Relaxed point defects in NaSn2TlK2O6 (Cm)

Each is one defect in a periodic cell, named by the atoms that it adds and removes. Nearby atoms may have rearranged, and its site needn't be the most stable one. Unless it was free, the lattice is the bulk crystal's, which may come from another functional.

O in place of one Na atom (K10Na4O31Sn10Tl5, charge -2, atomic moments summing to 0.8 μB), loosely relaxed in r2SCAN:
60
Lattice="0 -9.8428 0 -7.6374 0 6.4875 -6.5226 -4.9214 -6.3293" pbc="T T T"
Sn -6.432 -11.677 -5.836
O -5.837 -9.725 -5.396
O -5.791 -11.84 -3.843
K -4.672 -8.126 -3.273
K -7.38 -6.596 -3.291
Tl -4.783 -4.303 -3.257
K -3.48 -10.911 -3.247
Tl -7.166 -10.119 -3.058
K -7.724 -13.297 -3.029
O -11.965 -5.068 -1.332
O -9.617 -13.013 -1.219
O -12.491 -8.071 -1.191
O -9.621 -6.897 -1.173
O -6.483 -4.959 -1.167
O -9.356 -9.923 -1.062
O -6.765 -8.04 -1.093
O -3.973 -6.792 -1.103
O -4.047 -3.017 -1.149
O -6.839 -11.683 -1.049
O -3.674 -9.766 -1.026
O -1.134 -7.805 -1.001
O -12.482 -11.741 -0.864
Sn -0.169 -3.322 -0.162
Sn -11.309 -13.29 -0.067
Na -2.879 -4.951 -0.123
Sn -8.579 -11.531 0.025
Na -5.752 -9.858 0.026
Sn -8.565 -8.289 0.025
Sn -11.376 -6.701 -0.02
Sn -5.749 -6.579 0.022
Na -8.532 -5.034 -0.017
Sn -5.773 -3.325 0.009
Sn -2.996 -1.632 -0.012
Na -11.362 -9.924 0.142
Sn -2.936 -8.158 0.063
O -13.139 -13.58 0.861
O -2.027 -9.873 1.029
O -13.219 -6.776 1.017
O -10.593 -5.076 1.026
O -1.884 -3.047 1.011
O -10.314 -11.881 1.09
O -7.558 -6.814 1.129
O -4.964 -4.939 1.057
O -7.547 -3.182 1.104
O -7.883 -9.904 1.197
O -10.374 -8.088 1.162
O -4.707 -8.025 1.21
O -4.721 -1.863 1.184
O -1.898 -6.764 1.256
K -9.326 -3.58 2.97
K -3.695 -3.526 3.048
K -6.78 -8.317 3.109
K -3.801 -6.49 3.112
K -6.784 -1.663 3.06
Tl -3.802 -0.201 3.221
K -9.601 -6.605 3.285
Tl -6.597 -5.132 3.825
O -8.982 -1.982 5.099
O -8.493 -4.854 5.154
Tl -7.831 -9.907 5.808

O in place of one Tl atom (K10Na5O31Sn10Tl4, charge -1), loosely relaxed in r2SCAN:
60
Lattice="0 -9.8428 0 -7.6374 0 6.4875 -6.5226 -4.9214 -6.3293" pbc="T T T"
O -5.497 -12.92 -5.271
O -5.783 -9.842 -5.283
O -5.505 -6.764 -5.33
K -4.612 -11.414 -3.266
K -4.515 -8.193 -3.302
K -7.222 -13.212 -3.198
K -7.021 -6.349 -3.239
Tl -7.348 -9.788 -2.672
Tl -10.091 -4.943 -2.66
O -3.878 -5.927 -2.301
O -9.609 -12.909 -1.063
O -12.448 -11.674 -1.053
O -6.798 -11.622 -1.068
O -9.254 -9.84 -1.084
O -3.585 -9.799 -1.099
O -12.443 -8.033 -1.081
O -6.798 -7.976 -1.087
O -9.611 -6.745 -1.073
O -4.026 -6.744 -1.08
O -12.082 -4.916 -1.111
O -3.975 -2.968 -1.079
O -6.539 -4.867 -1.016
Na -2.909 -4.908 -0.119
Sn -0.042 -6.554 -0.007
Sn -5.7 -3.257 0.048
Sn -0.056 -3.288 -0.018
Sn -11.369 -13.117 0.111
Sn -8.558 -11.485 0.136
Na -11.337 -9.853 0.122
Na -5.665 -9.809 0.109
Sn -8.557 -8.192 0.087
Sn -2.83 -8.221 0.085
Sn -11.383 -6.57 0.09
Sn -5.788 -6.467 0.069
Sn -2.899 -1.643 0.088
Na -14.142 -4.922 0.159
Na -8.529 -4.877 0.197
O -2.057 -9.852 1.116
O -4.635 -7.928 1.085
O -1.8 -6.76 1.128
O -10.643 -4.934 1.139
O -4.924 -4.893 1.145
O -1.789 -3.065 1.139
O -10.325 -11.698 1.245
O -7.789 -9.818 1.163
O -10.329 -8.02 1.161
O -7.499 -6.768 1.203
O -7.467 -3.051 1.188
O -4.667 -1.792 1.219
K -6.511 -8.295 3.133
K -9.322 -6.55 3.108
K -3.694 -6.477 3.107
K -3.676 -3.338 3.099
K -6.604 -1.584 3.157
K -9.999 -3.661 3.433
Tl -6.571 -4.867 3.618
Tl -9.369 -9.914 3.737
O -8.759 -8.012 5.332
O -8.405 -4.926 5.315
O -8.79 -1.852 5.319

O in place of one Tl atom (K10Na5O31Sn10Tl4, charge -3), loosely relaxed in r2SCAN:
60
Lattice="0 -9.8428 0 -7.6374 0 6.4875 -6.5226 -4.9214 -6.3293" pbc="T T T"
Na -6.466 -4.897 -6.223
O -5.762 -9.826 -5.361
K -4.56 -11.237 -3.39
K -4.655 -7.916 -3.218
K -7.135 -6.433 -3.232
O -4.685 -5.38 -3.175
K -6.627 -13.458 -3.13
K -10.184 -11.386 -3.148
K -10.233 -8.277 -3.132
Tl -10.043 -4.884 -2.744
Tl -7.314 -9.86 -2.626
O -12.392 -8.042 -1.191
O -12.089 -4.906 -1.159
O -9.544 -12.878 -1.069
O -12.4 -11.652 -1.122
O -9.201 -9.826 -1.058
O -9.554 -6.776 -1.069
O -6.771 -11.635 -0.997
O -3.596 -9.831 -1.016
O -6.739 -8.023 -1.019
O -3.999 -2.976 -1.02
O -3.838 -6.836 -0.885
O -6.52 -4.905 -0.834
Sn -11.336 -13.101 0.036
Na -11.345 -9.816 0.026
Na -2.878 -4.93 0.018
Sn -8.519 -8.166 0.149
Sn -11.38 -6.564 0.061
Sn -5.642 -6.536 0.071
Sn -5.682 -3.281 0.12
Sn -2.886 -1.658 0.101
Sn -8.534 -11.482 0.166
Na -5.642 -9.826 0.194
Sn -2.83 -8.215 0.206
Na -8.499 -4.918 0.156
O -13.187 -6.811 1.015
O -10.548 -4.912 0.986
O -13.051 -12.852 1.148
O -1.776 -3.095 1.099
O -10.314 -11.669 1.209
O -2.03 -9.89 1.158
O -7.782 -9.825 1.208
O -10.325 -7.997 1.176
O -1.684 -6.807 1.236
O -4.654 -8.024 1.319
O -7.448 -6.762 1.25
O -4.9 -4.911 1.287
O -7.458 -3.055 1.262
O -4.65 -1.819 1.292
K -6.624 -8.271 3.204
Tl -6.813 -4.881 3.207
K -6.676 -1.527 3.219
K -9.833 -6.448 3.359
K -10.322 -3.664 3.357
Tl -9.442 -9.813 3.807
O -8.496 -4.958 5.304
O -8.828 -1.856 5.252
O -8.726 -8.048 5.377
Sn -7.689 -3.32 6.346
Sn -7.655 -6.549 6.436

O in place of one Tl atom (K10Na5O31Sn10Tl4, charge -2, atomic moments summing to 0.8 μB), loosely relaxed in r2SCAN:
60
Lattice="0 -9.8428 0 -7.6374 0 6.4875 -6.5226 -4.9214 -6.3293" pbc="T T T"
Na -6.493 -4.915 -6.286
O -5.763 -9.833 -5.328
K -4.586 -11.364 -3.331
K -6.896 -13.365 -3.192
K -4.63 -7.998 -3.218
K -7.148 -6.424 -3.23
O -4.659 -5.23 -3.179
K -10.194 -11.399 -3.143
K -10.223 -8.276 -3.148
Tl -10.076 -4.896 -2.731
Tl -7.32 -9.847 -2.621
O -9.56 -12.909 -1.053
O -12.407 -11.663 -1.099
O -9.208 -9.837 -1.056
O -12.405 -8.037 -1.147
O -9.559 -6.771 -1.061
O -12.077 -4.915 -1.146
O -6.775 -11.657 -1.024
O -3.604 -9.823 -1.047
O -6.75 -8.019 -1.024
O -3.958 -3.002 -1.034
O -3.885 -6.801 -0.94
O -6.468 -4.925 -0.921
Na -2.868 -4.923 0.042
Sn -11.349 -13.117 0.067
Na -11.34 -9.838 0.06
Sn -11.371 -6.573 0.054
Sn -5.662 -6.545 0.098
Sn -5.671 -3.291 0.088
Sn -2.885 -1.648 0.098
Sn -8.534 -11.496 0.16
Na -5.649 -9.835 0.181
Sn -8.525 -8.181 0.151
Sn -2.853 -8.196 0.153
Na -8.496 -4.923 0.157
O -2.049 -9.863 1.137
O -13.152 -6.784 1.084
O -10.597 -4.932 1.065
O -1.763 -3.07 1.123
O -13.092 -12.887 1.151
O -10.311 -11.693 1.224
O -7.78 -9.839 1.204
O -10.324 -7.997 1.189
O -1.718 -6.798 1.202
O -7.45 -3.078 1.234
O -4.649 -8.017 1.285
O -7.46 -6.759 1.251
O -4.917 -4.914 1.27
O -4.651 -1.826 1.262
K -6.615 -8.278 3.203
K -6.646 -1.544 3.197
K -9.786 -6.425 3.335
Tl -6.746 -4.89 3.275
K -10.053 -3.554 3.384
Tl -9.438 -9.83 3.782
O -8.75 -8.023 5.345
O -8.475 -4.934 5.319
O -8.795 -1.842 5.288
Sn -7.66 -6.547 6.44
Sn -7.671 -3.304 6.399

O in place of one Sn atom (K10Na5O31Sn9Tl5, charge -2), loosely relaxed in r2SCAN:
60
Lattice="0 -9.8428 0 -7.6374 0 6.4875 -6.5226 -4.9214 -6.3293" pbc="T T T"
O -6.588 -11.916 -5.604
O -5.491 -6.56 -5.277
O -5.755 -13.047 -5.103
O -5.73 -9.366 -4.949
Tl -7.526 -9.856 -3.677
K -4.774 -11.395 -3.281
K -4.52 -8.098 -3.152
K -7.379 -6.491 -3.216
K -10.312 -11.414 -3.099
K -10.36 -8.338 -3.058
K -7.506 -13.244 -3.004
Tl -10.277 -4.962 -2.814
Tl -4.522 -4.858 -2.656
O -12.115 -11.761 -1.176
O -9.443 -13.006 -1.112
O -6.703 -11.702 -1.051
O -3.731 -9.93 -1.124
O -6.697 -7.956 -1.077
O -9.563 -6.71 -1.066
O -3.864 -6.678 -1.052
O -12.075 -4.932 -1.087
O -6.381 -4.929 -1.079
O -3.946 -3.098 -1.086
O -1.141 -1.726 -1.091
O -9.296 -9.817 -0.994
O -12.362 -7.974 -0.988
Sn -2.845 -8.309 -0.094
Sn -11.269 -13.112 -0.014
Sn -8.492 -11.451 0.043
Na -5.707 -9.84 0.026
Na -2.693 -4.938 -0.033
Sn -0.005 -3.156 0.005
Sn -8.493 -8.204 0.064
Sn -5.661 -6.568 0.127
Sn -11.338 -6.526 0.15
Na -8.461 -4.936 0.141
Sn -5.707 -3.28 0.136
Sn -2.903 -1.653 0.059
Na -11.393 -9.863 0.308
O -10.297 -11.729 1.149
O -2.137 -9.874 1.105
O -4.507 -7.989 1.15
O -1.513 -7.067 1.126
O -4.865 -4.92 1.137
O -7.73 -9.837 1.181
O -10.243 -7.915 1.244
O -7.436 -6.778 1.209
O -10.604 -4.847 1.163
O -7.485 -3.074 1.196
O -1.825 -3.074 1.174
O -4.637 -1.861 1.227
K -9.379 -3.32 3.136
K -6.633 -1.63 3.197
K -6.751 -8.288 3.293
K -9.341 -6.415 3.258
Tl -9.559 -10 3.579
Tl -6.579 -5.051 4.009
O -9.03 -8.31 4.985
O -8.429 -4.572 5.259
Na -7.697 -9.747 6.385

O in place of one Sn atom (K10Na5O31Sn9Tl5, charge -4), loosely relaxed in r2SCAN:
60
Lattice="0 -9.8428 0 -7.6374 0 6.4875 -6.5226 -4.9214 -6.3293" pbc="T T T"
Na -6.528 -14.458 -6.318
O -7.329 -11.617 -5.116
O -5.639 -9.337 -5.012
Tl -7.473 -9.815 -3.667
Tl -4.524 -4.984 -3.54
K -4.769 -11.363 -3.311
K -7.406 -13.231 -3.16
K -4.557 -8.147 -3.079
K -7.426 -6.526 -3.118
K -10.367 -11.379 -3.032
Tl -10.222 -4.882 -2.775
O -1.409 -8.262 -1.322
O -12.125 -11.771 -1.157
O -9.443 -13.025 -1.098
O -6.695 -11.706 -1.114
O -3.725 -9.932 -1.109
O -6.72 -7.977 -1.069
O -9.529 -6.762 -1.116
O -12.006 -4.949 -1.085
O -6.44 -4.946 -1.074
O -3.888 -3.06 -1.139
O -9.295 -9.837 -0.988
O -12.345 -7.963 -1.03
O -3.92 -6.797 -1.008
Na -2.721 -5.014 -0.109
Sn -8.453 -11.476 0.028
Na -5.717 -9.867 0.004
Sn -2.953 -8.299 0.026
Sn -5.66 -3.324 0.014
Sn -2.894 -1.659 0.044
Sn -11.272 -13.097 0.074
Sn -8.474 -8.234 0.07
Sn -11.263 -6.563 0.085
Sn -5.676 -6.557 0.094
Sn -14.145 -8.078 0.15
Na -8.408 -4.933 0.153
Na -11.358 -9.882 0.296
O -2.124 -9.887 1.132
O -4.87 -4.917 1.118
O -1.793 -3.056 1.13
O -10.193 -11.705 1.154
O -7.696 -9.857 1.168
O -4.725 -8.086 1.203
O -10.235 -7.955 1.223
O -7.467 -6.785 1.212
O -13.069 -6.535 1.179
O -10.437 -4.967 1.157
O -7.424 -3.069 1.164
O -4.634 -1.884 1.187
O -2.282 -6.905 1.391
O -12.717 -13.237 1.488
K -6.595 -1.622 3.142
K -6.671 -8.297 3.227
K -3.81 -3.421 3.193
K -9.432 -3.272 3.196
K -9.347 -6.464 3.356
Tl -9.505 -9.928 3.72
Tl -6.572 -5.057 3.997
O -8.413 -4.53 5.208
O -8.712 -1.672 5.411

O in place of one Sn atom (K10Na5O31Sn9Tl5, charge -6), loosely relaxed in r2SCAN:
60
Lattice="0 -9.8428 0 -7.6374 0 6.4875 -6.5226 -4.9214 -6.3293" pbc="T T T"
Sn -6.573 -8.079 -6.226
O -5.504 -6.592 -5.112
O -5.327 -13.409 -4.824
O -5.844 -9.283 -4.774
Tl -7.676 -9.894 -3.648
K -4.803 -11.349 -3.414
Tl -4.472 -5.013 -3.371
K -7.406 -13.193 -3.254
K -7.647 -6.423 -3.065
K -4.664 -8.143 -2.93
Tl -10.433 -14.448 -2.606
O -11.659 -12.678 -1.851
O -9.059 -13.011 -1.32
O -6.61 -11.622 -1.148
O -3.713 -9.861 -1.061
O -6.764 -7.969 -1.113
O -6.415 -4.935 -1.133
O -3.893 -3.005 -1.141
O -9.4 -9.813 -0.992
O -9.608 -6.805 -1.012
O -3.907 -6.743 -0.987
O -1.121 -1.666 -1.001
O -12.251 -5.134 -0.911
O -12.388 -8.034 -0.832
Sn -8.484 -11.52 -0.095
Na -2.799 -4.933 -0.079
Na -5.716 -9.837 0.023
Sn -8.529 -8.227 0.049
Sn -5.685 -3.279 -0.025
Sn -11.667 -12.988 0.116
O -12.761 -11.289 0.093
Na -0.088 -9.71 0.069
Sn -2.871 -8.16 0.113
Sn -5.704 -6.534 0.066
Na -8.484 -4.888 0.088
Sn -2.949 -1.607 0.103
Sn -11.334 -6.55 0.221
Na -11.28 -9.768 0.598
O -10.201 -11.837 1.053
O -7.759 -9.894 1.084
O -7.503 -6.749 1.144
O -4.921 -4.871 1.089
O -7.413 -3.045 1.131
O -2.153 -9.84 1.16
O -4.76 -8.045 1.153
O -10.515 -4.886 1.156
O -1.894 -3.013 1.224
O -4.693 -1.865 1.19
O -2.02 -6.783 1.281
O -10.227 -7.917 1.373
K -6.944 -8.409 3.034
K -3.825 -6.347 3.044
K -9.306 -3.315 3.114
K -6.607 -1.699 3.241
K -4 -3.351 3.296
K -9.314 -6.398 3.407
Tl -9.604 -9.969 3.809
Tl -6.509 -5.421 4.488
O -9.016 -8.284 5.142
O -8.507 -4.487 5.31

O in place of one Sn atom (K10Na5O31Sn9Tl5, charge -1, atomic moments summing to 0.9 μB), loosely relaxed in r2SCAN:
60
Lattice="0 -9.8428 0 -7.6374 0 6.4875 -6.5226 -4.9214 -6.3293" pbc="T T T"
Sn -6.522 -8.1 -6.321
O -6.751 -12.006 -5.881
O -5.491 -6.583 -5.286
O -5.922 -12.885 -5.149
O -5.751 -9.437 -4.953
Tl -7.525 -9.836 -3.648
K -4.745 -11.415 -3.247
K -4.551 -8.096 -3.175
K -7.387 -6.482 -3.194
K -10.304 -11.409 -3.094
K -7.527 -13.213 -2.99
K -10.359 -8.353 -3.037
Tl -10.288 -4.989 -2.903
Tl -4.531 -4.864 -2.62
O -3.719 -9.932 -1.154
O -9.395 -12.982 -1.102
O -12.093 -11.761 -1.14
O -6.705 -7.958 -1.056
O -9.567 -6.715 -1.057
O -3.876 -6.689 -1.059
O -12.063 -4.923 -1.081
O -6.375 -4.923 -1.067
O -3.936 -3.111 -1.066
O -6.676 -11.691 -1.025
O -9.265 -9.823 -0.966
O -12.359 -7.996 -0.978
Sn -2.897 -8.319 -0.103
Sn -11.179 -13.125 -0.048
Na -5.708 -9.838 0.033
Na -2.697 -4.942 -0.013
Sn -2.885 -1.657 0.045
Sn -8.456 -11.445 0.071
Sn -8.5 -8.193 0.082
Sn -5.676 -6.56 0.141
Sn -11.329 -6.526 0.147
Na -8.444 -4.934 0.138
Sn -5.695 -3.28 0.16
Na -11.385 -9.874 0.311
O -2.135 -9.851 1.086
O -1.57 -6.997 1.058
O -10.278 -11.72 1.184
O -7.751 -9.829 1.247
O -4.528 -7.999 1.156
O -7.444 -6.77 1.225
O -4.861 -4.927 1.158
O -10.596 -4.844 1.168
O -7.466 -3.073 1.223
O -1.8 -3.061 1.166
O -4.606 -1.851 1.238
O -10.254 -7.926 1.261
K -9.375 -3.336 3.148
K -9.348 -6.407 3.236
K -6.626 -1.646 3.228
K -6.706 -8.275 3.288
Tl -9.526 -9.961 3.536
Tl -6.575 -5.073 4.038
O -9.007 -8.321 4.993
O -8.424 -4.588 5.258
O -8.777 -1.725 5.357
Na -7.679 -9.769 6.394

O in place of one Sn atom (K10Na5O31Sn9Tl5, charge -3, atomic moments summing to 0.9 μB), loosely relaxed in r2SCAN:
60
Lattice="0 -9.8428 0 -7.6374 0 6.4875 -6.5226 -4.9214 -6.3293" pbc="T T T"
O -5.486 -6.578 -5.288
O -6.116 -12.112 -5.195
O -5.721 -9.44 -5.074
O -5.196 -13.152 -5.023
Tl -7.528 -10.015 -3.801
K -4.605 -8.152 -3.178
K -7.399 -6.542 -3.187
K -7.479 -13.207 -3.145
K -4.717 -11.357 -3.099
K -10.329 -8.377 -3.091
Tl -10.29 -4.95 -2.926
Tl -4.494 -4.893 -2.621
O -9.386 -13.003 -1.178
O -12.112 -11.795 -1.2
O -6.669 -11.703 -1.076
O -6.755 -7.948 -1.081
O -9.579 -6.735 -1.114
O -3.978 -6.721 -1.06
O -12.083 -4.936 -1.107
O -6.39 -4.915 -1.119
O -3.93 -3.081 -1.059
O -1.13 -1.67 -1.073
O -3.695 -9.885 -1.05
O -9.309 -9.823 -1.031
O -12.381 -7.957 -1.035
Sn -11.186 -13.134 -0.073
Sn -8.467 -11.437 -0.005
Na -5.724 -9.824 0
Sn -8.527 -8.214 0.042
Na -2.72 -4.984 -0.012
Sn -2.877 -8.191 0.063
Sn -5.724 -6.581 0.129
Sn -11.335 -6.522 0.109
Na -8.445 -4.932 0.079
Sn -5.703 -3.28 0.123
Sn -2.888 -1.617 0.095
Na -11.395 -9.9 0.272
O -10.237 -11.726 1.088
O -7.733 -9.835 1.145
O -10.523 -4.88 1.108
O -4.937 -4.919 1.134
O -2.107 -9.851 1.18
O -4.721 -8.072 1.164
O -10.28 -7.933 1.208
O -7.512 -6.759 1.194
O -7.479 -3.062 1.168
O -1.819 -3.061 1.155
O -4.634 -1.855 1.243
O -2.118 -6.814 1.302
K -9.405 -3.275 3.094
K -6.735 -8.285 3.234
K -3.853 -6.488 3.188
K -9.365 -6.444 3.248
K -6.659 -1.613 3.172
Tl -9.543 -9.898 3.731
Tl -6.602 -5.065 4.003
O -9.026 -8.233 5.136
O -8.473 -4.53 5.202
Na -7.658 -9.66 6.451
Sn -7.653 -3.156 6.463

O in place of one Sn atom (K10Na5O31Sn9Tl5, charge -5, atomic moments summing to 0.9 μB), loosely relaxed in r2SCAN:
60
Lattice="0 -9.8428 0 -7.6374 0 6.4875 -6.5226 -4.9214 -6.3293" pbc="T T T"
Sn -6.562 -8.096 -6.258
Na -6.605 -14.611 -6.233
O -5.493 -6.643 -5.117
O -5.768 -9.44 -4.939
O -5.308 -13.328 -4.791
Tl -7.62 -9.947 -3.728
Tl -4.525 -5 -3.297
K -7.431 -13.191 -3.227
K -4.772 -11.359 -3.231
K -7.657 -6.435 -3.056
K -4.727 -8.2 -2.973
Tl -10.456 -14.422 -2.583
O -11.739 -12.517 -1.71
O -9.131 -13.019 -1.266
O -1.372 -8.287 -1.304
O -6.622 -11.642 -1.129
O -6.767 -7.966 -1.111
O -6.411 -4.931 -1.134
O -3.891 -3.026 -1.117
O -3.704 -9.877 -1.045
O -9.381 -9.813 -1.009
O -9.611 -6.772 -1.029
O -3.922 -6.776 -1.017
O -1.112 -1.666 -0.983
O -12.391 -8.007 -0.891
O -12.225 -5.085 -0.878
Sn -8.482 -11.507 -0.076
O -12.79 -11.316 -0.126
Na -2.796 -4.961 -0.102
Na -5.714 -9.838 0.038
Sn -8.524 -8.222 0.044
Sn -5.689 -3.286 0.004
Sn -2.886 -8.174 0.12
Sn -5.703 -6.543 0.065
Na -8.47 -4.889 0.117
Sn -2.932 -1.622 0.117
Sn -11.592 -13.072 0.202
Sn -11.329 -6.559 0.219
Na -11.276 -9.798 0.511
O -10.233 -11.799 1.067
O -7.762 -9.883 1.093
O -7.505 -6.747 1.149
O -4.92 -4.886 1.094
O -7.428 -3.042 1.15
O -2.167 -9.851 1.2
O -4.76 -8.039 1.174
O -10.51 -4.89 1.183
O -1.855 -3.052 1.218
O -4.675 -1.874 1.208
O -10.237 -7.932 1.334
O -2.032 -6.784 1.281
K -6.917 -8.375 3.056
K -3.814 -6.351 3.065
K -9.344 -3.281 3.118
K -6.596 -1.654 3.207
K -3.927 -3.351 3.272
K -9.368 -6.438 3.419
Tl -9.578 -9.951 3.822
Tl -6.548 -5.225 4.275
O -8.499 -4.491 5.252

K in place of one O atom (K11Na5O29Sn10Tl5, charge +1), loosely relaxed in r2SCAN:
60
Lattice="0 -9.8428 0 -7.6374 0 6.4875 -6.5226 -4.9214 -6.3293" pbc="T T T"
O -5.83 -9.841 -5.29
Tl -4.892 -4.908 -3.893
K -4.696 -11.399 -3.304
K -4.674 -8.215 -3.261
K -7.532 -13.156 -2.952
K -10.332 -11.429 -3.011
K -10.338 -8.217 -3.009
K -7.544 -6.464 -3.014
Tl -7.395 -9.776 -2.504
K -3.256 -4.588 -1.263
O -12.42 -11.639 -1.074
O -3.66 -9.802 -1.126
O -12.436 -8.015 -1.053
O -3.988 -6.893 -1.09
O -12.08 -4.899 -1.076
O -9.503 -12.865 -1.019
O -6.77 -11.525 -0.998
O -9.269 -9.788 -1.009
O -6.777 -8.006 -0.987
O -9.52 -6.726 -1.046
O -6.336 -4.849 -0.977
Sn -11.298 -13.087 -0.025
Sn -2.873 -8.204 0.025
Sn -11.309 -6.552 -0.027
Sn -0.047 -3.262 -0.028
Sn -5.666 -6.509 0.121
Na -8.467 -4.887 0.054
Sn -2.978 -1.637 0.06
Sn -8.548 -11.413 0.175
Na -11.347 -9.807 0.189
Na -5.685 -9.772 0.177
Sn -8.54 -8.141 0.184
Sn -5.688 -3.171 0.201
O -13.073 -12.972 1.14
O -2.116 -9.869 1.072
O -10.355 -11.668 1.218
O -10.352 -7.941 1.206
O -1.693 -6.927 1.161
O -13.099 -6.67 1.15
Na -2.501 -4.974 1.227
O -10.636 -4.898 1.183
O -4.771 -4.883 1.193
O -7.462 -3.023 1.234
O -1.74 -2.979 1.16
O -7.814 -9.784 1.258
O -4.606 -7.975 1.257
O -7.452 -6.697 1.25
O -4.685 -1.661 1.458
Tl -3.825 -9.785 2.997
K -9.308 -3.357 2.994
K -6.672 -8.268 3.218
K -9.453 -6.518 3.17
K -6.684 -1.522 3.269
Tl -6.562 -4.921 3.597
Tl -9.493 -9.861 3.677
O -8.745 -8.007 5.279
O -8.389 -4.939 5.302
O -8.8 -1.918 5.251
Na -7.725 -9.853 6.336
Sn -7.664 -6.583 6.445

K in place of one O atom (K11Na5O29Sn10Tl5, charge +3), loosely relaxed in r2SCAN:
60
Lattice="0 -9.8428 0 -7.6374 0 6.4875 -6.5226 -4.9214 -6.3293" pbc="T T T"
O -5.814 -9.853 -5.223
O -5.369 -6.83 -5.167
K -6.028 -4.414 -5.183
Tl -7.525 -9.748 -3.386
K -10.316 -11.346 -3.054
K -4.675 -8.202 -3.032
K -7.506 -6.463 -2.997
K -4.699 -11.339 -2.915
K -10.378 -8.247 -2.942
K -7.589 -13.158 -2.847
Tl -4.494 -4.888 -2.438
O -9.397 -12.892 -1.119
O -6.619 -11.659 -0.971
O -9.195 -9.837 -1.021
O -3.539 -9.82 -0.993
O -12.393 -7.997 -1.029
O -6.659 -7.962 -1.007
O -9.529 -6.722 -1.004
O -3.878 -6.64 -0.965
O -12.115 -4.908 -0.957
O -6.329 -4.89 -0.973
O -3.884 -3.104 -0.96
O -12.534 -11.976 -0.516
Sn -0.188 -6.328 -0.13
Sn -11.024 -13.237 -0.022
Na -11.386 -9.883 0.043
Sn -8.455 -8.174 0.027
Sn -8.393 -11.427 0.051
Na -5.64 -9.802 0.064
Sn -2.82 -8.188 0.062
Sn -11.314 -6.597 0.104
Na -8.435 -4.949 0.078
Sn -2.773 -1.618 0.091
Sn -14.131 -8.117 0.157
Sn -5.658 -6.564 0.169
Na -2.833 -4.838 0.235
Sn -5.627 -3.225 0.194
O -10.194 -11.698 1.161
O -2.052 -9.798 1.23
O -10.218 -8.07 1.203
O -10.567 -4.918 1.227
O -7.728 -9.806 1.254
O -4.548 -7.981 1.255
O -1.642 -6.809 1.263
O -7.43 -6.721 1.259
O -4.937 -4.896 1.314
O -7.415 -3.097 1.269
O -1.709 -3.049 1.252
O -4.538 -1.788 1.282
Tl -9.631 -9.828 2.696
Tl -3.857 -9.843 2.92
Tl -6.748 -4.868 2.962
K -9.515 -6.477 3.204
K -6.617 -1.574 3.245
K -6.601 -8.158 3.276
K -9.498 -3.268 3.309
Na -7.893 -9.81 5.211
O -8.501 -4.764 5.344
O -8.76 -7.853 5.362
O -8.742 -1.876 5.395

K in place of one O atom (K11Na5O29Sn10Tl5, charge -1), loosely relaxed in r2SCAN:
60
Lattice="0 -9.8428 0 -7.6374 0 6.4875 -6.5226 -4.9214 -6.3293" pbc="T T T"
Sn -6.505 -8.172 -6.231
Sn -6.514 -11.476 -6.119
K -6.06 -4.569 -5.219
O -5.36 -6.861 -5.131
O -5.658 -9.616 -5.034
Tl -7.519 -9.85 -3.419
K -7.481 -6.465 -3.084
K -7.645 -13.124 -2.951
K -4.605 -11.356 -3.036
K -4.617 -8.227 -3.003
Tl -10.34 -4.922 -2.65
Tl -4.503 -4.873 -2.487
O -12.315 -11.473 -1.237
O -6.59 -11.647 -1.093
O -9.175 -9.789 -1.1
O -6.655 -7.929 -1.112
O -1.213 -7.884 -1.06
O -9.553 -6.741 -1.12
O -12.212 -5.126 -1.119
O -1.127 -1.981 -1.067
O -9.488 -12.868 -1.038
O -3.564 -9.845 -1.015
O -12.392 -8.043 -0.989
O -3.948 -6.62 -1.035
O -6.404 -4.873 -1.048
O -3.89 -3.111 -0.993
Sn -8.363 -11.395 -0.038
Na -5.61 -9.806 0.044
Sn -8.42 -8.152 -0.05
Na -11.319 -9.812 0.083
Sn -2.873 -8.181 0.122
Sn -11.318 -6.584 0.131
Sn -2.826 -1.612 0.122
Sn -11.246 -12.953 0.18
Sn -5.694 -6.525 0.152
Na -8.473 -4.894 0.191
Na -2.813 -4.904 0.17
Sn -5.67 -3.245 0.162
O -7.644 -9.764 1.136
O -10.166 -8.091 1.143
O -7.463 -3.008 1.145
O -10.015 -11.407 1.239
O -2.069 -9.837 1.202
O -4.681 -8.004 1.177
O -7.477 -6.751 1.178
O -10.475 -5.117 1.234
O -4.953 -4.888 1.225
O -4.6 -1.822 1.248
O -2.053 -6.728 1.344
O -1.775 -3.062 1.281
Tl -9.464 -9.734 2.693
K -6.586 -1.662 3.14
K -6.551 -8.204 3.158
K -3.873 -6.458 3.23
K -3.839 -3.389 3.236
K -9.425 -3.325 3.155
K -9.413 -6.517 3.258
Tl -6.693 -4.903 3.78
Na -8.013 -9.85 5.201
O -8.381 -4.923 5.566
